Relaxed structures: P6222 NbSi2(10-11) on Immm Rb2PtS2(011)

3 cells of NbSi2(10-11) on 5 of Rb2PtS2(011), with [2-1-1-3] along [31-1]; the film is strained by +0.7% and −1.2% in the plane and +0.2% along its normal. The learned potential PET-MAD placed the film on the substrate, for up to three pairs of terminations. DFT then relaxed up to 6 Å on each side of the interface, with the rest of the substrate held and the rest of the film rigid, and the same atoms of each slab alone.

The interface (36 Nb, 20 Pt, 40 Rb, 40 S and 72 Si atoms), relaxed in r2SCAN+rVV10:
208
Lattice="-5.4622 -6.0955 0 12.7452 -6.0955 0 0 0 50.4" pbc="T T F"
Rb 7.28 -10.524 6.874
Rb -1.824 -4.429 6.874
Rb 1.818 -4.429 6.874
Rb 5.459 -4.429 6.874
Rb 9.101 -4.429 6.874
S -1.826 -7.806 7.38
S 1.816 -7.806 7.38
S 5.457 -7.806 7.38
S 9.099 -7.806 7.38
S -0.005 -1.711 7.38
Pt -3.648 -6.911 8.611
Pt -0.006 -6.911 8.611
Pt 3.635 -6.911 8.611
Pt 7.277 -6.911 8.611
Pt 10.918 -6.911 8.611
S 7.277 -12.067 9.819
S -1.827 -5.971 9.819
S 1.815 -5.971 9.819
S 5.456 -5.971 9.819
S 9.098 -5.971 9.819
Rb 1.817 -9.305 10.437
Rb 5.459 -9.305 10.437
Rb 9.1 -9.305 10.437
Rb -0.004 -3.21 10.437
Rb 3.638 -3.21 10.437
Rb -3.642 -6.228 12.64
Rb 0 -6.228 12.64
Rb 3.641 -6.228 12.64
Rb 7.283 -6.228 12.64
Rb 10.924 -6.228 12.64
S 3.641 -9.562 13.212
S 7.283 -9.562 13.212
S -1.821 -3.466 13.212
S 1.821 -3.466 13.212
S 5.462 -3.466 13.212
Pt 1.821 -8.652 14.438
Pt 5.462 -8.652 14.438
Pt 9.104 -8.652 14.438
Pt 0 -2.557 14.438
Pt 3.641 -2.557 14.438
S 0 -7.743 15.664
S 3.641 -7.743 15.664
S 7.283 -7.743 15.664
S 10.924 -7.743 15.664
S 1.821 -1.648 15.664
Rb 7.283 -11.077 16.236
Rb -1.821 -4.981 16.236
Rb 1.821 -4.981 16.236
Rb 5.462 -4.981 16.236
Rb 9.104 -4.981 16.236
Rb 1.821 -7.997 18.473
Rb 5.462 -7.997 18.473
Rb 9.104 -7.997 18.473
Rb 0 -1.902 18.473
Rb 3.641 -1.902 18.473
S -3.641 -5.236 19.045
S 0 -5.236 19.045
S 3.641 -5.236 19.045
S 7.283 -5.236 19.045
S 10.924 -5.236 19.045
Pt 3.641 -10.422 20.271
Pt 7.283 -10.422 20.271
Pt -1.821 -4.326 20.271
Pt 1.821 -4.326 20.271
Pt 5.462 -4.326 20.271
S 1.821 -9.512 21.497
S 5.462 -9.512 21.497
S 9.104 -9.512 21.497
S 0 -3.417 21.497
S 3.641 -3.417 21.497
Rb -3.642 -6.75 22.069
Rb 0 -6.75 22.069
Rb 3.641 -6.75 22.069
Rb 7.283 -6.75 22.069
Rb 10.924 -6.75 22.069
Rb 7.318 -9.777 24.264
Rb 3.651 -9.748 24.285
Rb -1.837 -3.704 24.263
Rb 1.84 -3.728 24.267
Rb 5.501 -3.679 24.317
S -0.007 -0.91 24.747
S -1.793 -7.003 24.764
S 5.491 -6.948 24.846
S 1.883 -7.024 24.884
S 9.118 -6.964 24.857
Pt -3.609 -6.201 26.038
Pt 0.016 -6.146 26.066
Pt 7.324 -6.094 26.13
Pt 10.95 -6.106 26.066
Pt 3.668 -6.146 26.17
S 7.36 -11.411 27.309
S -1.84 -5.321 27.296
S 9.159 -5.19 27.317
S 1.81 -5.351 27.398
S 5.502 -5.299 27.448
Rb -0.099 -2.652 27.436
Rb 5.68 -8.718 27.515
Rb 3.727 -2.588 27.62
Rb 1.816 -8.686 28.042
Rb 9.238 -8.365 28.068
Si 7.016 -11.816 29.604
Si 1.473 -3.789 30.11
Si 4.297 -7.604 30.176
Si 5.361 -5.476 30.158
Si 7.432 -9.77 30.609
Si 2.643 -1.673 30.621
Nb 4.826 -10.005 31.116
Si 0.297 -7.354 31.148
Nb 2.449 -5.927 31.083
Si 8.131 -5.343 31.073
Si -2.146 -3.299 31.14
Nb -0.026 -1.803 31.085
Nb 6.74 -7.478 31.604
Nb -3.551 -5.448 31.589
Nb 4.35 -3.422 31.598
Si 6.66 -11.592 32.248
Nb 2.119 -9.019 32.238
Nb 9.991 -6.968 32.238
Nb -0.284 -4.903 32.192
Si 1.864 -3.443 32.403
Si 4.231 -7.577 32.454
Si 8.636 -9.095 32.686
Si -1.653 -7.055 32.695
Si 6.201 -5.058 32.668
Si 6.14 -9.328 33.336
Si 3.742 -5.242 33.335
Si 1.283 -1.141 33.342
Si 1.559 -6.61 33.419
Si 9.431 -4.591 33.432
Si -0.885 -2.541 33.424
Si 0.228 -8.715 33.988
Si 8.115 -6.681 33.994
Si -2.192 -4.636 33.99
Nb 8.007 -10.89 34.526
Nb 5.578 -6.825 34.54
Si 11.196 -6.138 34.536
Nb 3.151 -2.752 34.547
Si 3.289 -8.19 34.601
Si 0.867 -4.116 34.563
Nb 9.927 -8.335 35.129
Nb -0.385 -6.308 35.127
Nb 7.492 -4.281 35.126
Nb 5.194 -9.84 35.718
Nb 2.767 -5.777 35.718
Nb 0.339 -1.713 35.718
Si 7.401 -8.434 35.751
Si -2.917 -6.402 35.751
Si 4.973 -4.37 35.751
Si 1.433 -7.971 36.255
Si 9.323 -5.939 36.255
Si -0.995 -3.907 36.255
Si 7.086 -11.524 36.924
Si -1.043 -8.154 36.859
Si 4.658 -7.46 36.924
Si 6.847 -6.122 36.859
Si -3.471 -4.091 36.859
Si 2.23 -3.396 36.924
Si 3.335 -9.58 37.537
Si 11.225 -7.549 37.537
Si 0.907 -5.517 37.537
Si 6.413 -9.036 38.034
Si 3.985 -4.972 38.034
Si 1.558 -0.909 38.034
Nb 8.675 -7.719 38.063
Nb -1.642 -5.688 38.063
Nb 6.248 -3.656 38.063
Nb 2.729 -7.182 38.637
Nb 10.619 -5.151 38.637
Nb 0.302 -3.119 38.637
Nb 8.282 -10.726 39.22
Si 0.215 -7.265 39.206
Nb 5.855 -6.663 39.22
Si 8.105 -5.233 39.206
Si -2.213 -3.201 39.206
Nb 3.427 -2.599 39.22
Si 4.557 -8.861 39.795
Si 2.13 -4.797 39.795
Si -0.298 -0.734 39.795
Si 2.085 -9.035 40.354
Si 7.761 -8.345 40.42
Si 9.975 -7.003 40.354
Si -2.557 -6.313 40.42
Si -0.343 -4.971 40.354
Si 5.333 -4.281 40.42
Si 6.436 -10.476 41.11
Si 4.008 -6.412 41.11
Si 1.58 -2.349 41.11
Si -0.79 -7.894 41.349
Si 7.1 -5.862 41.349
Si -3.218 -3.83 41.349
Nb 1.446 -6.617 41.541
Nb 9.336 -4.585 41.541
Nb -0.982 -2.553 41.541
Nb 5.88 -8.044 42.166
Nb -4.437 -6.012 42.166
Nb 3.453 -3.98 42.166
Si 3.336 -8.302 42.659
Nb 8.991 -7.537 42.652
Si 11.226 -6.271 42.659
Nb -1.327 -5.505 42.652
Si 0.909 -4.239 42.659
Nb 6.563 -3.473 42.652
Si 7.547 -9.78 43.264
Si 5.119 -5.717 43.264
Si 2.692 -1.653 43.264
Si -0.389 -7.738 43.665
Si 7.501 -5.706 43.665
Si -2.817 -3.674 43.665

The strained slab of P6222 NbSi2(10-11) alone (36 Nb and 72 Si atoms), relaxed in r2SCAN+rVV10:
108
Lattice="-5.4622 -6.0955 0 12.7452 -6.0955 0 0 0 26.88" pbc="T T F"
Si 3.984 -7.817 6.585
Si 11.871 -5.787 6.585
Si 1.563 -3.751 6.586
Si 7.561 -9.785 7.104
Si 5.135 -5.72 7.104
Si 2.71 -1.653 7.102
Nb 4.885 -9.978 7.645
Si 0.304 -7.371 7.648
Nb 2.457 -5.915 7.646
Si 8.195 -5.339 7.649
Si -2.121 -3.307 7.65
Nb 0.03 -1.851 7.645
Nb 6.823 -7.482 8.174
Nb -3.494 -5.45 8.174
Nb 4.395 -3.419 8.173
Nb 2.172 -8.974 8.75
Nb 10.062 -6.942 8.749
Nb -0.255 -4.91 8.75
Si 6.75 -11.582 8.916
Si 4.322 -7.519 8.917
Si 1.894 -3.455 8.918
Si 8.703 -9.095 9.247
Si -1.614 -7.064 9.248
Si 6.275 -5.032 9.247
Si 6.2 -9.302 9.889
Si 3.772 -5.239 9.889
Si 1.345 -1.175 9.889
Si 1.582 -6.602 9.976
Si 9.472 -4.57 9.976
Si -0.845 -2.538 9.976
Si 0.28 -8.708 10.539
Si 8.17 -6.676 10.538
Si -2.147 -4.644 10.539
Nb 8.054 -10.882 11.093
Si 3.34 -8.177 11.108
Nb 5.626 -6.818 11.093
Si 11.23 -6.146 11.108
Si 0.912 -4.114 11.108
Nb 3.198 -2.754 11.093
Nb 9.977 -8.339 11.688
Nb -0.34 -6.307 11.688
Nb 7.55 -4.275 11.688
Nb 5.241 -9.84 12.27
Si 7.448 -8.433 12.303
Si -2.87 -6.401 12.303
Nb 2.814 -5.776 12.27
Si 5.02 -4.369 12.303
Nb 0.386 -1.712 12.27
Si 1.48 -7.97 12.807
Si 9.37 -5.938 12.807
Si -0.948 -3.906 12.807
Si -0.997 -8.153 13.411
Si 6.893 -6.122 13.411
Si -3.424 -4.09 13.411
Si 7.132 -11.523 13.475
Si 4.705 -7.459 13.475
Si 2.277 -3.396 13.475
Si 3.381 -9.58 14.088
Si 11.271 -7.548 14.088
Si 0.954 -5.516 14.088
Si 6.459 -9.035 14.585
Nb 8.722 -7.719 14.615
Nb -1.595 -5.687 14.615
Si 4.032 -4.971 14.585
Nb 6.294 -3.655 14.615
Si 1.604 -0.908 14.585
Nb 2.776 -7.182 15.189
Nb 10.666 -5.15 15.189
Nb 0.348 -3.118 15.189
Nb 8.329 -10.726 15.771
Si 0.261 -7.264 15.758
Nb 5.901 -6.662 15.771
Si 8.151 -5.232 15.758
Si -2.166 -3.2 15.758
Nb 3.474 -2.598 15.771
Si 4.604 -8.86 16.346
Si 2.176 -4.796 16.346
Si -0.251 -0.733 16.346
Si 2.131 -9.034 16.906
Si 10.021 -7.002 16.906
Si -0.296 -4.97 16.906
Si 7.807 -8.344 16.972
Si -2.51 -6.312 16.972
Si 5.38 -4.28 16.972
Si 6.482 -10.475 17.662
Si 4.055 -6.411 17.662
Si 1.627 -2.348 17.662
Si -0.743 -7.893 17.901
Si 7.147 -5.861 17.901
Si -3.171 -3.829 17.901
Nb 1.493 -6.616 18.093
Nb 9.383 -4.584 18.093
Nb -0.935 -2.552 18.093
Nb 5.927 -8.043 18.718
Nb -4.391 -6.011 18.718
Nb 3.499 -3.98 18.718
Si 3.383 -8.302 19.211
Nb 9.037 -7.536 19.204
Si 11.273 -6.27 19.211
Nb -1.28 -5.504 19.204
Si 0.955 -4.238 19.211
Nb 6.61 -3.472 19.204
Si 7.594 -9.78 19.816
Si 5.166 -5.716 19.816
Si 2.739 -1.652 19.816
Si -0.343 -7.737 20.217
Si 7.547 -5.705 20.217
Si -2.77 -3.673 20.217

The interface (36 Nb, 20 Pt, 40 Rb, 40 S and 72 Si atoms), relaxed in r2SCAN+rVV10:
208
Lattice="-5.4622 -6.0955 0 12.7452 -6.0955 0 0 0 50.4" pbc="T T F"
Rb 7.28 -10.524 7.047
Rb -1.824 -4.429 7.047
Rb 1.818 -4.429 7.047
Rb 5.459 -4.429 7.047
Rb 9.101 -4.429 7.047
S -1.826 -7.806 7.552
S 1.816 -7.806 7.552
S 5.457 -7.806 7.552
S 9.099 -7.806 7.552
S -0.005 -1.711 7.552
Pt -3.648 -6.911 8.784
Pt -0.006 -6.911 8.784
Pt 3.635 -6.911 8.784
Pt 7.277 -6.911 8.784
Pt 10.918 -6.911 8.784
S 7.277 -12.067 9.992
S -1.827 -5.971 9.992
S 1.815 -5.971 9.992
S 5.456 -5.971 9.992
S 9.098 -5.971 9.992
Rb 1.817 -9.305 10.61
Rb 5.459 -9.305 10.61
Rb 9.1 -9.305 10.61
Rb -0.004 -3.21 10.61
Rb 3.638 -3.21 10.61
Rb -3.642 -6.228 12.813
Rb 0 -6.228 12.813
Rb 3.641 -6.228 12.813
Rb 7.283 -6.228 12.813
Rb 10.924 -6.228 12.813
S 3.641 -9.562 13.384
S 7.283 -9.562 13.384
S -1.821 -3.466 13.384
S 1.821 -3.466 13.384
S 5.462 -3.466 13.384
Pt 1.821 -8.652 14.611
Pt 5.462 -8.652 14.611
Pt 9.104 -8.652 14.611
Pt 0 -2.557 14.611
Pt 3.641 -2.557 14.611
S 0 -7.743 15.837
S 3.641 -7.743 15.837
S 7.283 -7.743 15.837
S 10.924 -7.743 15.837
S 1.821 -1.648 15.837
Rb 7.283 -11.077 16.409
Rb -1.821 -4.981 16.409
Rb 1.821 -4.981 16.409
Rb 5.462 -4.981 16.409
Rb 9.104 -4.981 16.409
Rb 1.821 -7.997 18.646
Rb 5.462 -7.997 18.646
Rb 9.104 -7.997 18.646
Rb 0 -1.902 18.646
Rb 3.641 -1.902 18.646
S -3.641 -5.236 19.217
S 0 -5.236 19.217
S 3.641 -5.236 19.217
S 7.283 -5.236 19.217
S 10.924 -5.236 19.217
Pt 3.641 -10.422 20.444
Pt 7.283 -10.422 20.444
Pt -1.821 -4.326 20.444
Pt 1.821 -4.326 20.444
Pt 5.462 -4.326 20.444
S 1.821 -9.512 21.67
S 5.462 -9.512 21.67
S 9.104 -9.512 21.67
S 0 -3.417 21.67
S 3.641 -3.417 21.67
Rb -3.642 -6.75 22.242
Rb 0 -6.75 22.242
Rb 3.641 -6.75 22.242
Rb 7.283 -6.75 22.242
Rb 10.924 -6.75 22.242
Rb 3.638 -9.898 24.417
Rb 7.3 -9.788 24.426
Rb -1.781 -3.735 24.46
Rb 1.857 -3.692 24.473
Rb 5.434 -3.687 24.461
S 1.795 -6.953 24.938
S 5.48 -6.956 24.88
S 9.162 -7.121 25.011
S 0.057 -0.786 25.04
S -1.838 -6.953 25.083
Pt 3.687 -6.181 26.221
Pt 7.31 -6.298 26.277
Pt 0.021 -6.172 26.347
Pt 10.912 -6.311 26.389
Pt -3.636 -6.204 26.475
Rb 1.878 -8.861 27.511
S 5.501 -5.44 27.501
Rb 5.566 -8.845 27.571
S 1.865 -5.43 27.595
Rb 0.044 -2.765 27.61
S 7.202 -11.714 27.805
S 9.074 -5.792 27.819
S -1.688 -5.495 27.841
Rb 9.087 -9.088 27.858
Rb 3.615 -2.642 27.98
Si 1.452 -4.805 30.047
Si 11.886 -6.713 30.074
Si 3.865 -8.855 30.294
Nb 9.205 -6.83 30.48
Nb -1.186 -5.04 30.464
Si -3.304 -6.433 30.645
Nb 1.301 -9.075 30.729
Si 7.103 -8.361 30.694
Si 4.628 -4.376 30.698
Nb 5.739 -10.514 31.238
Nb 3.293 -6.493 31.219
Nb 0.844 -2.436 31.191
Si -1.74 -2.536 31.404
Si 0.713 -6.62 31.49
Nb 8.879 -10.045 31.726
Si 8.637 -4.564 31.696
Nb 6.467 -5.935 31.774
Nb 4.038 -1.933 31.765
Si 5.138 -8.1 32.231
Si -5.194 -6.106 32.214
Si 2.669 -4.069 32.207
Si 10.522 -6.32 32.822
Si 0.175 -4.316 32.795
Si 2.627 -8.339 32.886
Si 8.365 -7.641 32.891
Si -1.974 -5.627 32.891
Si 5.915 -3.594 32.999
Si 7.042 -9.757 33.526
Si 4.596 -5.694 33.535
Si 2.164 -1.638 33.514
Nb 4.493 -9.93 34.023
Si -0.217 -7.188 33.995
Nb 2.044 -5.864 34.008
Si 7.686 -5.153 34.03
Si -2.636 -3.119 33.953
Nb -0.378 -1.819 33.997
Nb 6.42 -7.351 34.636
Nb -3.897 -5.319 34.624
Nb 3.966 -3.291 34.644
Si 6.315 -11.527 35.233
Nb 1.679 -8.866 35.24
Si 3.88 -7.455 35.247
Nb 9.574 -6.835 35.208
Nb -0.758 -4.801 35.2
Si 1.437 -3.399 35.228
Si 8.23 -9.029 35.743
Si -2.088 -6.997 35.743
Si 5.802 -4.965 35.743
Si 5.754 -9.212 36.347
Si 3.326 -5.149 36.347
Si 0.899 -1.085 36.347
Si 1.138 -6.486 36.411
Si 9.028 -4.454 36.411
Si -1.29 -2.423 36.411
Si -0.186 -8.607 37.024
Si 7.704 -6.575 37.024
Si -2.613 -4.543 37.024
Si 2.892 -8.062 37.521
Si 10.782 -6.03 37.521
Si 0.465 -3.998 37.521
Nb 7.583 -10.809 37.551
Nb 5.155 -6.745 37.551
Nb 2.727 -2.682 37.551
Nb 9.525 -8.241 38.136
Nb -0.793 -6.209 38.136
Nb 7.097 -4.177 38.136
Nb 4.775 -9.755 38.715
Si 6.989 -8.336 38.711
Si -3.329 -6.304 38.711
Nb 2.347 -5.691 38.715
Si 4.561 -4.272 38.711
Nb -0.081 -1.627 38.715
Si 1.035 -7.861 39.263
Si 8.925 -5.829 39.263
Si -1.393 -3.797 39.263
Si 8.869 -10.109 39.829
Si 6.441 -6.046 39.829
Si 4.013 -1.982 39.829
Si 6.683 -11.431 39.939
Si 4.256 -7.368 39.939
Si 1.828 -3.304 39.939
Si 2.973 -9.457 40.581
Si 10.863 -7.426 40.581
Si 0.546 -5.394 40.581
Si 6.043 -8.996 40.998
Nb 8.255 -7.65 40.96
Nb -2.063 -5.619 40.96
Si 3.615 -4.932 40.998
Nb 5.827 -3.587 40.96
Si 1.187 -0.869 40.998
Nb 2.322 -7.126 41.703
Nb 10.212 -5.094 41.703
Nb -0.106 -3.062 41.703
Si -0.253 -7.143 42.005
Si 7.637 -5.111 42.005
Si -2.681 -3.079 42.005
Nb 7.966 -10.622 42.192
Nb 5.538 -6.558 42.192
Nb 3.11 -2.494 42.192
Si 4.358 -8.772 42.775
Si 1.93 -4.708 42.775
Si -0.497 -0.644 42.775
Si 7.011 -8.441 43.326
Si -3.307 -6.409 43.326
Si 4.583 -4.377 43.326
Si 0.689 -8.644 43.442
Si 8.579 -6.612 43.442
Si -1.739 -4.581 43.442

The strained slab of P6222 NbSi2(10-11) alone (36 Nb and 72 Si atoms), relaxed in r2SCAN+rVV10:
108
Lattice="-5.4622 -6.0955 0 12.7452 -6.0955 0 0 0 26.88" pbc="T T F"
Si 3.943 -8.904 6.79
Si 11.832 -6.872 6.791
Si 1.517 -4.837 6.791
Nb 1.346 -9.068 7.284
Si 7.101 -8.457 7.303
Nb 9.235 -7.033 7.284
Si -3.216 -6.425 7.303
Nb -1.083 -5.001 7.284
Si 4.673 -4.393 7.303
Nb 5.754 -10.601 7.858
Nb 3.326 -6.538 7.858
Nb 0.898 -2.475 7.858
Si 0.764 -6.631 8.247
Si 8.655 -4.599 8.255
Si -1.664 -2.566 8.255
Nb 8.928 -10.078 8.412
Nb 6.501 -6.014 8.412
Nb 4.073 -1.951 8.411
Si 5.144 -8.181 8.841
Si -5.174 -6.15 8.841
Si 2.716 -4.118 8.842
Si 2.656 -8.403 9.504
Si 10.546 -6.371 9.504
Si 0.229 -4.34 9.504
Si 8.38 -7.698 9.604
Si -1.937 -5.666 9.604
Si 5.953 -3.634 9.604
Si 7.059 -9.807 10.176
Si 4.632 -5.744 10.176
Si 2.204 -1.68 10.175
Nb 4.513 -9.969 10.679
Si -0.182 -7.225 10.661
Nb 2.086 -5.905 10.68
Si 7.708 -5.193 10.662
Si -2.609 -3.162 10.662
Nb -0.342 -1.842 10.679
Nb 6.437 -7.399 11.302
Nb -3.881 -5.368 11.302
Nb 4.009 -3.336 11.302
Si 6.335 -11.566 11.9
Nb 1.706 -8.908 11.886
Si 3.907 -7.502 11.899
Nb 9.596 -6.877 11.886
Nb -0.721 -4.845 11.886
Si 1.48 -3.439 11.9
Si 8.257 -9.071 12.41
Si -2.06 -7.039 12.41
Si 5.83 -5.007 12.41
Si 5.781 -9.255 13.014
Si 3.354 -5.191 13.014
Si 0.926 -1.127 13.014
Si 1.165 -6.529 13.078
Si 9.055 -4.497 13.078
Si -1.263 -2.465 13.078
Si 7.731 -6.617 13.691
Si -2.586 -4.585 13.691
Si 5.304 -2.553 13.691
Nb 7.61 -10.851 14.218
Si 2.92 -8.104 14.188
Nb 5.182 -6.788 14.218
Si 10.809 -6.072 14.188
Si 0.492 -4.041 14.188
Nb 2.755 -2.724 14.218
Nb 9.552 -8.283 14.803
Nb -0.765 -6.251 14.803
Nb 7.125 -4.219 14.803
Nb 4.802 -9.797 15.382
Si 7.016 -8.378 15.378
Si -3.302 -6.346 15.378
Nb 2.374 -5.733 15.382
Si 4.588 -4.314 15.378
Nb -0.053 -1.67 15.382
Si 1.062 -7.903 15.93
Si 8.952 -5.871 15.93
Si -1.365 -3.839 15.93
Si 8.896 -10.152 16.495
Si 6.468 -6.088 16.495
Si 4.041 -2.024 16.495
Si 6.711 -11.474 16.606
Si 4.283 -7.41 16.606
Si 1.855 -3.346 16.606
Si 3.001 -9.5 17.248
Si 10.891 -7.468 17.248
Si 0.573 -5.436 17.248
Nb 8.282 -7.693 17.627
Nb -2.035 -5.661 17.627
Nb 5.855 -3.629 17.627
Si 6.07 -9.038 17.665
Si 3.642 -4.974 17.665
Si 1.215 -0.911 17.665
Nb 2.349 -7.168 18.37
Nb 10.239 -5.136 18.37
Nb -0.078 -3.104 18.37
Si -0.226 -7.185 18.671
Si 7.664 -5.154 18.671
Si -2.654 -3.122 18.671
Nb 7.993 -10.664 18.859
Nb 5.565 -6.6 18.859
Nb 3.138 -2.537 18.859
Si 4.386 -8.814 19.442
Si 1.958 -4.75 19.442
Si -0.47 -0.687 19.442
Si 7.038 -8.483 19.993
Si -3.279 -6.451 19.993
Si 4.611 -4.42 19.993
Si 0.716 -8.687 20.109
Si 8.606 -6.655 20.109
Si -1.712 -4.623 20.109

The interface (36 Nb, 20 Pt, 40 Rb, 40 S and 72 Si atoms), relaxed in r2SCAN+rVV10:
208
Lattice="-5.4622 -6.0955 0 12.7452 -6.0955 0 0 0 50.4" pbc="T T F"
Rb 7.28 -10.524 6.704
Rb -1.824 -4.429 6.704
Rb 1.818 -4.429 6.704
Rb 5.459 -4.429 6.704
Rb 9.101 -4.429 6.704
S -1.826 -7.806 7.209
S 1.816 -7.806 7.209
S 5.457 -7.806 7.209
S 9.099 -7.806 7.209
S -0.005 -1.711 7.209
Pt -3.648 -6.911 8.441
Pt -0.006 -6.911 8.441
Pt 3.635 -6.911 8.441
Pt 7.277 -6.911 8.441
Pt 10.918 -6.911 8.441
S 7.277 -12.067 9.649
S -1.827 -5.971 9.649
S 1.815 -5.971 9.649
S 5.456 -5.971 9.649
S 9.098 -5.971 9.649
Rb 1.817 -9.305 10.267
Rb 5.459 -9.305 10.267
Rb 9.1 -9.305 10.267
Rb -0.004 -3.21 10.267
Rb 3.638 -3.21 10.267
Rb -3.642 -6.228 12.469
Rb 0 -6.228 12.469
Rb 3.641 -6.228 12.469
Rb 7.283 -6.228 12.469
Rb 10.924 -6.228 12.469
S 3.641 -9.562 13.041
S 7.283 -9.562 13.041
S -1.821 -3.466 13.041
S 1.821 -3.466 13.041
S 5.462 -3.466 13.041
Pt 1.821 -8.652 14.267
Pt 5.462 -8.652 14.267
Pt 9.104 -8.652 14.267
Pt 0 -2.557 14.267
Pt 3.641 -2.557 14.267
S 0 -7.743 15.494
S 3.641 -7.743 15.494
S 7.283 -7.743 15.494
S 10.924 -7.743 15.494
S 1.821 -1.648 15.494
Rb 7.283 -11.077 16.065
Rb -1.821 -4.981 16.065
Rb 1.821 -4.981 16.065
Rb 5.462 -4.981 16.065
Rb 9.104 -4.981 16.065
Rb 1.821 -7.997 18.302
Rb 5.462 -7.997 18.302
Rb 9.104 -7.997 18.302
Rb 0 -1.902 18.302
Rb 3.641 -1.902 18.302
S -3.641 -5.236 18.874
S 0 -5.236 18.874
S 3.641 -5.236 18.874
S 7.283 -5.236 18.874
S 10.924 -5.236 18.874
Pt 3.641 -10.422 20.1
Pt 7.283 -10.422 20.1
Pt -1.821 -4.326 20.1
Pt 1.821 -4.326 20.1
Pt 5.462 -4.326 20.1
S 1.821 -9.512 21.327
S 5.462 -9.512 21.327
S 9.104 -9.512 21.327
S 0 -3.417 21.327
S 3.641 -3.417 21.327
Rb -3.642 -6.75 21.898
Rb 0 -6.75 21.898
Rb 3.641 -6.75 21.898
Rb 7.283 -6.75 21.898
Rb 10.924 -6.75 21.898
Rb 7.255 -9.785 24.119
Rb -1.836 -3.668 24.111
Rb 1.78 -3.699 24.15
Rb 3.627 -9.753 24.152
Rb 5.46 -3.706 24.161
S -1.855 -7.019 24.627
S 9.047 -6.935 24.645
S 1.825 -7.056 24.735
S -0.057 -0.938 24.722
S 5.427 -7.051 24.771
Pt -3.671 -6.116 25.886
Pt -0.034 -6.138 25.884
Pt 10.884 -6.103 25.934
Pt 3.603 -6.161 26.01
Pt 7.236 -6.122 25.972
S -1.837 -5.224 27.069
S 7.26 -11.348 27.152
S 1.74 -5.263 27.178
S 9.047 -5.201 27.156
S 5.432 -5.313 27.273
Rb 9.049 -8.603 27.416
Rb 3.62 -2.607 27.482
Rb 5.451 -8.702 27.863
Rb 1.766 -8.53 28.042
Rb 0.021 -2.408 28.039
Si 7.79 -5.504 30.162
Si 5.401 -5.755 30.344
Si 0.114 -6.33 30.403
Si 7.918 -9.795 30.522
Si -1.994 -7.578 30.543
Si -2.524 -3.082 30.471
Si 3.952 -7.977 31.116
Si 11.84 -5.943 31.093
Si 1.454 -4.043 31.124
Si -1.355 -4.749 31.504
Nb 6.52 -7.85 31.617
Nb -3.771 -5.819 31.621
Nb 4.069 -3.854 31.65
Si 0.671 -8.468 31.689
Si 8.778 -6.673 31.807
Nb 4.477 -10.469 32.103
Nb -0.346 -2.342 32.137
Nb 2.074 -6.407 32.202
Si 2.196 -2.209 32.719
Si 7.008 -10.348 32.812
Si 4.618 -6.297 32.796
Nb 6.787 -4.884 32.754
Nb 9.214 -8.951 32.887
Nb -1.051 -6.888 32.906
Si 2.688 -8.809 33.231
Si 10.653 -6.77 33.278
Si 0.295 -4.705 33.315
Si 5.171 -8.622 33.874
Si 2.759 -4.524 33.9
Si 0.359 -0.482 33.866
Si 7.337 -7.246 33.997
Si -2.945 -5.215 33.981
Si 4.935 -3.192 33.99
Si 8.684 -5.149 34.543
Si 0.822 -7.192 34.603
Si -1.61 -3.127 34.569
Nb 5.759 -11.102 35.108
Si 8.021 -9.775 35.116
Nb 3.347 -7.036 35.096
Si 5.6 -5.691 35.083
Nb 0.914 -2.95 35.115
Si 3.16 -1.644 35.099
Nb 9.29 -7.556 35.695
Nb -1.03 -5.532 35.717
Nb 6.868 -3.502 35.7
Si 3.933 -9.497 36.32
Nb 6.14 -8.09 36.287
Nb -4.178 -6.058 36.287
Si 1.506 -5.433 36.32
Nb 3.712 -4.027 36.287
Si -0.922 -1.369 36.32
Si -0.416 -7.928 36.824
Si 7.474 -5.896 36.824
Si -2.844 -3.865 36.824
Si 2.06 -7.745 37.428
Si 9.95 -5.713 37.428
Si -0.368 -3.681 37.428
Si 6.676 -10.47 37.492
Si 4.249 -6.407 37.492
Si 1.821 -2.343 37.492
Si 8 -8.35 38.105
Si -2.318 -6.318 38.105
Si 5.572 -4.287 38.105
Si 4.915 -8.892 38.589
Nb 10.553 -8.181 38.601
Nb 0.235 -6.149 38.601
Si 2.488 -4.829 38.589
Nb 8.125 -4.117 38.601
Si 0.06 -0.765 38.589
Nb 6.182 -6.689 39.188
Nb -4.135 -4.657 39.188
Nb 3.755 -2.625 39.188
Nb 5.464 -11.267 39.79
Si 0.827 -8.62 39.821
Nb 3.037 -7.203 39.79
Si 8.717 -6.588 39.821
Si -1.601 -4.557 39.821
Nb 0.609 -3.14 39.79
Si 6.766 -9.085 40.328
Si 4.339 -5.021 40.328
Si 1.911 -0.958 40.328
Si 9.245 -8.911 40.896
Si -1.072 -6.879 40.896
Si 6.818 -4.847 40.896
Si 3.539 -9.589 40.964
Si 11.429 -7.558 40.964
Si 1.111 -5.526 40.964
Si 7.298 -11.536 41.692
Si 4.87 -7.472 41.692
Si 2.443 -3.409 41.692
Nb 7.434 -7.283 42.075
Nb -2.884 -5.252 42.075
Nb 5.006 -3.22 42.075
Si 1.752 -8.019 42.217
Si 9.642 -5.987 42.217
Si -0.676 -3.955 42.217
Nb 5.463 -9.879 42.667
Nb 3.036 -5.816 42.667
Nb 0.608 -1.752 42.667
Si 7.995 -9.649 43.205
Nb 10.224 -8.387 43.157
Nb -0.094 -6.355 43.157
Si 5.568 -5.586 43.205
Nb 7.796 -4.323 43.157
Si 3.14 -1.522 43.205
Si 3.632 -8.228 43.723
Si 11.522 -6.196 43.723
Si 1.204 -4.164 43.723
